Relaxed crystal structures

Ca4SnO5 (P-3m1), relaxed in r2SCAN:
{"group": "P-3m1", "cell": {"a": 3.375, "c": 14.513}, "sites": [["Ca", "2d", "1/3", "2/3", 0.2053], ["Ca", "2d", "1/3", "2/3", 0.5995], ["Sn", "1a", 0, 0, 0], ["O", "1b", 0, 0, 0.5], ["O", "2c", 0, 0, 0.3008], ["O", "2d", "1/3", "2/3", 0.8865]]}

Ca4SnO5 (P21/m), relaxed in r2SCAN:
{"group": "P2_1/m", "cell": {"a": 5.87, "b": 3.379, "c": 15.96, "beta": 96.16}, "sites": [["Sn", "2e", 0.7424, 0.25, 0.0757], ["O", "2e", 0.5173, 0.25, 0.164], ["O", "2e", 0.9344, 0.75, 0.1469], ["Ca", "2e", 0.1827, 0.25, 0.2279], ["Ca", "2e", 0.6756, 0.75, 0.2471], ["O", "2e", 0.8736, 0.25, 0.3287], ["O", "2e", 0.3563, 0.75, 0.3218], ["Ca", "2e", 0.5554, 0.25, 0.4131], ["Ca", "2e", 0.061, 0.75, 0.4122], ["O", "2e", 0.2557, 0.25, 0.5014]]}

Ca4SnO5 (P21/c), relaxed in r2SCAN:
{"group": "P2_1/a", "cell": {"a": 5.856, "b": 6.781, "c": 16.091, "beta": 97.81}, "sites": [["Sn", "4e", 0.7896, 0.1099, 0.0758], ["O", "4e", 0.4955, 0.155, 0.1484], ["O", "4e", 0.435, 0.5916, 0.1625], ["Ca", "4e", 0.1616, 0.1236, 0.2452], ["Ca", "4e", 0.131, 0.6364, 0.2313], ["O", "4e", 0.8545, 0.1274, 0.3284], ["O", "4e", 0.8499, 0.6276, 0.3241], ["Ca", "4e", 0.5548, 0.1239, 0.4142], ["Ca", "4e", 0.5466, 0.6251, 0.412], ["O", "4e", 0.2509, 0.1254, 0.5003]]}

Ca4SnO5 (P4/n), relaxed in r2SCAN:
{"group": "P4/n", "origin": 2, "cell": {"a": 7.582, "c": 4.984}, "sites": [["Ca", "8g", 0.0493, 0.6484, 0.2446], ["Sn", "2c", 0.25, 0.25, 0.2741], ["O", "2c", 0.25, 0.25, 0.8717], ["O", "8g", 0.0609, 0.6447, 0.7539]]}

Ca7SnO8 (R3m), no spin, relaxed in r2SCAN:
{"group": "R3m", "cell": {"a": 6.847, "c": 16.781}, "sites": [["Ca", "3a", 0, 0, 0], ["Ca", "9b", 0.1642, 0.8358, 0.8325], ["Ca", "9b", 0.1687, 0.8313, 0.328], ["Sn", "3a", 0, 0, 0.49], ["O", "3a", 0, 0, 0.246], ["O", "3a", 0, 0, 0.7467], ["O", "9b", 0.1676, 0.8324, 0.0798], ["O", "9b", 0.1769, 0.8231, 0.5855]]}

Ca4SnO5 (P21/m), relaxed in r2SCAN:
{"group": "P2_1/m", "cell": {"a": 4.793, "b": 3.41, "c": 71.144, "beta": 89.89}, "sites": [["Sn", "2e", 0.7616, 0.25, 0.0146], ["O", "2e", 0.0357, 0.75, 0.0146], ["Sn", "2e", 0.2386, 0.75, 0.0436], ["O", "2e", 0.9646, 0.25, 0.0438], ["Sn", "2e", 0.7616, 0.25, 0.0731], ["O", "2e", 1.0359, 0.75, 0.0729], ["Sn", "2e", 0.2411, 0.75, 0.1016], ["O", "2e", 0.9546, 0.25, 0.1016], ["Ca", "2e", 0.755, 0.25, 0.1318], ["O", "2e", 0.2648, 0.25, 0.1335], ["Ca", "2e", 0.2591, 0.75, 0.1548], ["O", "2e", 0.7605, 0.75, 0.154], ["Ca", "2e", 0.759, 0.25, 0.1789], ["O", "2e", 0.259, 0.25, 0.1794], ["Ca", "2e", 0.2584, 0.75, 0.2026], ["O", "2e", 0.7584, 0.75, 0.2023], ["Ca", "2e", 0.7577, 0.25, 0.2264], ["O", "2e", 0.2577, 0.25, 0.2266], ["Ca", "2e", 0.257, 0.75, 0.2502], ["O", "2e", 0.757, 0.75, 0.2501], ["Ca", "2e", 0.7563, 0.25, 0.274], ["O", "2e", 0.2563, 0.25, 0.274], ["Ca", "2e", 0.2557, 0.75, 0.2978], ["O", "2e", 0.7557, 0.75, 0.2978], ["Ca", "2e", 0.755, 0.25, 0.3216], ["O", "2e", 0.255, 0.25, 0.3216], ["Ca", "2e", 0.2543, 0.75, 0.3454], ["O", "2e", 0.7543, 0.75, 0.3454], ["Ca", "2e", 0.7537, 0.25, 0.3692], ["O", "2e", 0.2537, 0.25, 0.3692], ["Ca", "2e", 0.253, 0.75, 0.3929], ["O", "2e", 0.753, 0.75, 0.3929], ["Ca", "2e", 0.7523, 0.25, 0.4167], ["O", "2e", 0.2523, 0.25, 0.4167], ["Ca", "2e", 0.2517, 0.75, 0.4405], ["O", "2e", 0.7517, 0.75, 0.4405], ["Ca", "2e", 0.751, 0.25, 0.4643], ["O", "2e", 0.251, 0.25, 0.4643], ["Ca", "2e", 0.2503, 0.75, 0.4881], ["O", "2e", 0.7503, 0.75, 0.4881]]}

Ca4SnO5 (P2/m), relaxed in r2SCAN:
{"group": "P2/m", "cell": {"a": 5.86, "b": 3.357, "c": 59.601, "beta": 90.75}, "sites": [["Sn", "1a", 0, 0, 0], ["O", "2n", 0.2238, 0.5, 0.0081], ["O", "2m", 0.8678, 0, 0.031], ["Ca", "2n", 0.5778, 0.5, 0.0291], ["Ca", "2n", 0.0802, 0.5, 0.0509], ["O", "2m", 0.3645, 0, 0.0493], ["Sn", "2m", 0.5329, 0, 0.0789], ["O", "2n", 0.7267, 0.5, 0.069], ["O", "2n", 0.3078, 0.5, 0.0905], ["O", "2m", 0.7059, 0, 0.1087], ["Ca", "2n", 0.9687, 0.5, 0.1164], ["Ca", "2n", 0.4774, 0.5, 0.1267], ["O", "2m", 0.2594, 0, 0.1429], ["O", "2n", 0.7784, 0.5, 0.15], ["Ca", "2n", 0.1144, 0.5, 0.1695], ["Ca", "2m", 0.6308, 0, 0.1711], ["O", "2n", 0.4524, 0.5, 0.1935], ["O", "2m", 0.9587, 0, 0.1938], ["Ca", "2n", 0.7936, 0.5, 0.2171], ["Ca", "2m", 0.2918, 0, 0.2167], ["O", "2n", 0.1285, 0.5, 0.2403], ["O", "2m", 0.6291, 0, 0.2402], ["Ca", "2n", 0.4646, 0.5, 0.2635], ["Ca", "2m", 0.9656, 0, 0.2636], ["O", "2n", 0.8018, 0.5, 0.2868], ["O", "2m", 0.301, 0, 0.2869], ["Ca", "2n", 0.1379, 0.5, 0.3103], ["Ca", "2m", 0.6376, 0, 0.31], ["O", "2n", 0.4766, 0.5, 0.3333], ["O", "2m", 0.9713, 0, 0.3337], ["Ca", "2n", 0.8075, 0.5, 0.3565], ["Ca", "2m", 0.3141, 0, 0.357], ["O", "2n", 0.1527, 0.5, 0.3792], ["O", "2m", 0.6388, 0, 0.381], ["Ca", "2n", 0.4957, 0.5, 0.4063], ["Ca", "2m", 0.9822, 0, 0.4009], ["O", "2n", 0.8514, 0.5, 0.4231], ["O", "2m", 0.2722, 0, 0.4277], ["Sn", "2n", 0.1028, 0.5, 0.4468], ["Sn", "2m", 0.6169, 0, 0.4786], ["Sn", "1f", 0, 0.5, 0.5]]}

Ca2SnO4 (Cmmm), no spin, relaxed in r2SCAN:
{"group": "Cmmm", "cell": {"a": 6.848, "b": 9.415, "c": 3.262}, "sites": [["Sn", "2a", 0, 0, 0], ["Ca", "4f", 0.25, 0.25, 0.5], ["O", "4h", 0.1981, 0, 0.5], ["O", "4i", 0, 0.2193, 0]]}

Ca4SnO5 (Pmm2), relaxed in r2SCAN:
{"group": "Pmm2", "cell": {"a": 6.792, "b": 3.326, "c": 53.376}, "sites": [["Ca", "2f", 0.255, 0.5, 0], ["O", "1a", 0, 0, 0.0055], ["O", "1c", 0.5, 0, 0.9935], ["Sn", "1a", 0, 0, 0.0437], ["O", "2f", 0.1992, 0.5, 0.0435], ["Ca", "2f", 0.2505, 0.5, 0.0876], ["O", "1a", 0, 0, 0.0822], ["O", "1c", 0.5, 0, 0.0929], ["Sn", "1c", 0.5, 0, 0.1315], ["O", "2f", 0.302, 0.5, 0.1314], ["Ca", "2f", 0.2498, 0.5, 0.1755], ["O", "1a", 0, 0, 0.1808], ["O", "1c", 0.5, 0, 0.17], ["Sn", "1a", 0, 0, 0.2194], ["O", "2f", 0.1981, 0.5, 0.2193], ["Ca", "2f", 0.251, 0.5, 0.2634], ["O", "1a", 0, 0, 0.2579], ["O", "1c", 0.5, 0, 0.269], ["Sn", "1c", 0.5, 0, 0.3078], ["O", "2f", 0.3038, 0.5, 0.307], ["Ca", "2f", 0.231, 0.5, 0.3495], ["O", "1a", 0, 0, 0.3536], ["O", "1c", 0.5, 0, 0.3471], ["Ca", "1a", 0, 0, 0.3961], ["Ca", "1c", 0.5, 0, 0.3951], ["O", "2f", 0.2541, 0.5, 0.3952], ["Ca", "2f", 0.251, 0.5, 0.4406], ["O", "1a", 0, 0, 0.4408], ["O", "1c", 0.5, 0, 0.4403], ["Ca", "1a", 0, 0, 0.4857], ["Ca", "1c", 0.5, 0, 0.4858], ["O", "2f", 0.2505, 0.5, 0.4856], ["Ca", "2f", 0.25, 0.5, 0.5309], ["O", "1a", 0, 0, 0.5307], ["O", "1c", 0.5, 0, 0.5307], ["Ca", "1a", 0, 0, 0.576], ["Ca", "1c", 0.5, 0, 0.576], ["O", "2f", 0.25, 0.5, 0.5758], ["Ca", "2f", 0.25, 0.5, 0.6211], ["O", "1a", 0, 0, 0.621], ["O", "1c", 0.5, 0, 0.621], ["Ca", "1a", 0, 0, 0.6662], ["Ca", "1c", 0.5, 0, 0.6662], ["O", "2f", 0.25, 0.5, 0.6661], ["Ca", "2f", 0.25, 0.5, 0.7113], ["O", "1a", 0, 0, 0.7112], ["O", "1c", 0.5, 0, 0.7112], ["Ca", "1a", 0, 0, 0.7565], ["Ca", "1c", 0.5, 0, 0.7565], ["O", "2f", 0.2501, 0.5, 0.7563], ["Ca", "2f", 0.2507, 0.5, 0.8015], ["O", "1a", 0, 0, 0.8016], ["O", "1c", 0.5, 0, 0.8017], ["Ca", "1a", 0, 0, 0.8465], ["Ca", "1c", 0.5, 0, 0.8472], ["O", "2f", 0.2513, 0.5, 0.8454], ["Sn", "2f", 0.2213, 0.5, 0.8975], ["Sn", "1a", 0, 0, 0.9439], ["Sn", "1c", 0.5, 0, 0.9513]]}

Ca4SnO5 (P21/m), relaxed in r2SCAN:
{"group": "P2_1/m", "cell": {"a": 6.784, "b": 3.331, "c": 53.4, "beta": 91.09}, "sites": [["Sn", "2e", 0.0617, 0.25, 0.0289], ["Sn", "2e", 0.5175, 0.25, 0.0235], ["O", "2e", 0.0474, 0.25, 0.0708], ["O", "2e", 0.5482, 0.25, 0.0832], ["Ca", "2e", 0.2899, 0.75, 0.0792], ["Ca", "2e", 0.7987, 0.75, 0.0754], ["Sn", "2e", 0.57, 0.25, 0.1212], ["O", "2e", 0.3698, 0.75, 0.1221], ["O", "2e", 0.7685, 0.75, 0.1199], ["Ca", "2e", 0.339, 0.75, 0.166], ["Ca", "2e", 0.841, 0.75, 0.1638], ["O", "2e", 0.5877, 0.25, 0.1597], ["O", "2e", 0.0876, 0.25, 0.1707], ["Sn", "2e", 0.0839, 0.25, 0.2093], ["O", "2e", 0.2806, 0.75, 0.2092], ["O", "2e", 0.8881, 0.75, 0.2082], ["Ca", "2e", 0.3566, 0.75, 0.2513], ["Ca", "2e", 0.8186, 0.75, 0.2508], ["O", "2e", 0.0867, 0.25, 0.2488], ["O", "2e", 0.5887, 0.25, 0.2552], ["Ca", "2e", 0.0941, 0.25, 0.2966], ["Ca", "2e", 0.5953, 0.25, 0.2977], ["O", "2e", 0.3405, 0.75, 0.2969], ["O", "2e", 0.8487, 0.75, 0.2968], ["Ca", "2e", 0.3503, 0.75, 0.3421], ["Ca", "2e", 0.8524, 0.75, 0.3421], ["O", "2e", 0.1013, 0.25, 0.3419], ["O", "2e", 0.6015, 0.25, 0.3424], ["Ca", "2e", 0.1081, 0.25, 0.3873], ["Ca", "2e", 0.6081, 0.25, 0.3872], ["O", "2e", 0.3577, 0.75, 0.3872], ["O", "2e", 0.8586, 0.75, 0.3872], ["Ca", "2e", 0.3649, 0.75, 0.4323], ["Ca", "2e", 0.8649, 0.75, 0.4323], ["O", "2e", 0.1149, 0.25, 0.4323], ["O", "2e", 0.6149, 0.25, 0.4324], ["Ca", "2e", 0.1216, 0.25, 0.4774], ["Ca", "2e", 0.6216, 0.25, 0.4774], ["O", "2e", 0.3716, 0.75, 0.4774], ["O", "2e", 0.8716, 0.75, 0.4774]]}

Ca8SnO10 (Pmma), no spin, relaxed in r2SCAN:
{"group": "Pmma", "cell": {"a": 6.824, "b": 3.336, "c": 47.456}, "sites": [["Ca", "2b", 0, 0.5, 0], ["Ca", "2d", 0, 0.5, 0.5], ["Sn", "2e", 0.25, 0, 0.0493], ["Sn", "2e", 0.25, 0, 0.8516], ["O", "2e", 0.25, 0, 0.006], ["O", "2e", 0.25, 0, 0.0926], ["O", "2e", 0.25, 0, 0.1998], ["O", "2e", 0.25, 0, 0.8951], ["O", "2e", 0.25, 0, 0.8073], ["Ca", "2e", 0.25, 0, 0.2476], ["Ca", "2e", 0.25, 0, 0.7537], ["O", "2e", 0.25, 0, 0.2978], ["O", "2e", 0.25, 0, 0.7028], ["Ca", "2e", 0.25, 0, 0.3481], ["Ca", "2e", 0.25, 0, 0.6519], ["O", "2e", 0.25, 0, 0.3987], ["O", "2e", 0.25, 0, 0.6013], ["Ca", "2e", 0.25, 0, 0.4494], ["Ca", "2e", 0.25, 0, 0.5506], ["O", "2e", 0.25, 0, 0.5], ["O", "4j", 0.0529, 0.5, 0.0493], ["Ca", "4j", -0.0009, 0.5, 0.0986], ["O", "4j", 0.5549, 0.5, 0.1477], ["Ca", "4j", 0.4805, 0.5, 0.1952], ["O", "4j", 0.5041, 0.5, 0.2466], ["Ca", "4j", -0.0012, 0.5, 0.2974], ["O", "4j", -0.0005, 0.5, 0.3481], ["Ca", "4j", 0, 0.5, 0.3987], ["O", "4j", 0, 0.5, 0.4494]]}

Ca4SnO5 (C2/m), relaxed in r2SCAN:
{"group": "A2/m", "cell": {"a": 6.784, "b": 3.327, "c": 107.308, "beta": 90.93}, "sites": [["Sn", "4i", 0.0788, 0, 0.0155], ["Sn", "4i", 0.5294, 0, 0.0132], ["O", "4i", 0.0571, 0, 0.0362], ["O", "4i", 0.5593, 0, 0.0426], ["Ca", "4i", 0.3026, 0.5, 0.0403], ["Ca", "4i", 0.8088, 0.5, 0.0387], ["Sn", "4i", 0.5781, 0, 0.0615], ["O", "4i", 0.3777, 0.5, 0.0618], ["O", "4i", 0.7769, 0.5, 0.0609], ["Ca", "4i", 0.3439, 0.5, 0.0837], ["Ca", "4i", 0.8463, 0.5, 0.0827], ["O", "4i", 0.5931, 0, 0.0806], ["O", "4i", 0.0931, 0, 0.0861], ["Sn", "4i", 0.0899, 0, 0.1053], ["O", "4i", 0.2866, 0.5, 0.1052], ["O", "4i", 0.894, 0.5, 0.1048], ["Ca", "4i", 0.3621, 0.5, 0.1262], ["Ca", "4i", 0.8242, 0.5, 0.126], ["O", "4i", 0.0924, 0, 0.1249], ["O", "4i", 0.594, 0, 0.1282], ["Ca", "4i", 0.0986, 0, 0.1488], ["Ca", "4i", 0.5997, 0, 0.1493], ["O", "4i", 0.3449, 0.5, 0.1489], ["O", "4i", 0.8532, 0.5, 0.1489], ["Ca", "4i", 0.3538, 0.5, 0.1714], ["Ca", "4i", 0.8559, 0.5, 0.1714], ["O", "4i", 0.1047, 0, 0.1713], ["O", "4i", 0.6049, 0, 0.1716], ["Ca", "4i", 0.1106, 0, 0.1939], ["Ca", "4i", 0.6106, 0, 0.1939], ["O", "4i", 0.3602, 0.5, 0.1939], ["O", "4i", 0.8611, 0.5, 0.1939], ["Ca", "4i", 0.3664, 0.5, 0.2163], ["Ca", "4i", 0.8664, 0.5, 0.2163], ["O", "4i", 0.1164, 0, 0.2163], ["O", "4i", 0.6164, 0, 0.2163], ["Ca", "4i", 0.1221, 0, 0.2388], ["Ca", "4i", 0.6221, 0, 0.2388], ["O", "4i", 0.3721, 0.5, 0.2388], ["O", "4i", 0.8721, 0.5, 0.2388]]}

Ca4SnO5 (P21/c), relaxed in r2SCAN:
{"group": "P2_1/c", "cell": {"a": 31.471, "b": 6.771, "c": 5.84, "beta": 94.08}, "sites": [["Ca", "4e", 0, 0.125, 0.2498], ["Ca", "4e", 0.0883, 0.1249, 0.6165], ["Ca", "4e", 0.0884, 0.6252, 0.6177], ["Ca", "4e", 0.1762, 0.1237, 0.9811], ["Ca", "4e", 0.1773, 0.6252, 0.9877], ["Ca", "4e", 0.262, 0.1238, 0.3435], ["Ca", "4e", 0.2692, 0.6365, 0.3722], ["Ca", "4e", 0.4787, 0.0982, 0.733], ["Sn", "4e", 0.3483, 0.1082, 0.6836], ["Sn", "4e", 0.4196, 0.6177, 0.7324], ["O", "4e", 0.0442, 0.125, 0.9334], ["O", "4e", 0.0442, 0.625, 0.9337], ["O", "4e", 0.1325, 0.1244, 0.3002], ["O", "4e", 0.1326, 0.626, 0.301], ["O", "4e", 0.2197, 0.1275, 0.6657], ["O", "4e", 0.222, 0.6275, 0.6692], ["O", "4e", 0.3039, 0.5913, 0.0551], ["O", "4e", 0.3117, 0.1564, 0.9899], ["O", "4e", 0.4574, 0.6761, 0.4502], ["O", "4e", 0.4619, 0.0939, 0.3447]]}

CaSnO2 (P21/c), no spin, relaxed in r2SCAN:
{"group": "P2_1/c", "cell": {"a": 7.056, "b": 6.768, "c": 5.728, "beta": 90.72}, "sites": [["Ca", "4e", 0.3982, 0.0924, 0.7408], ["Sn", "4e", 0.1412, 0.6119, 0.7592], ["O", "4e", 0.3049, 0.6836, 0.4663], ["O", "4e", 0.3354, 0.0954, 0.348]]}
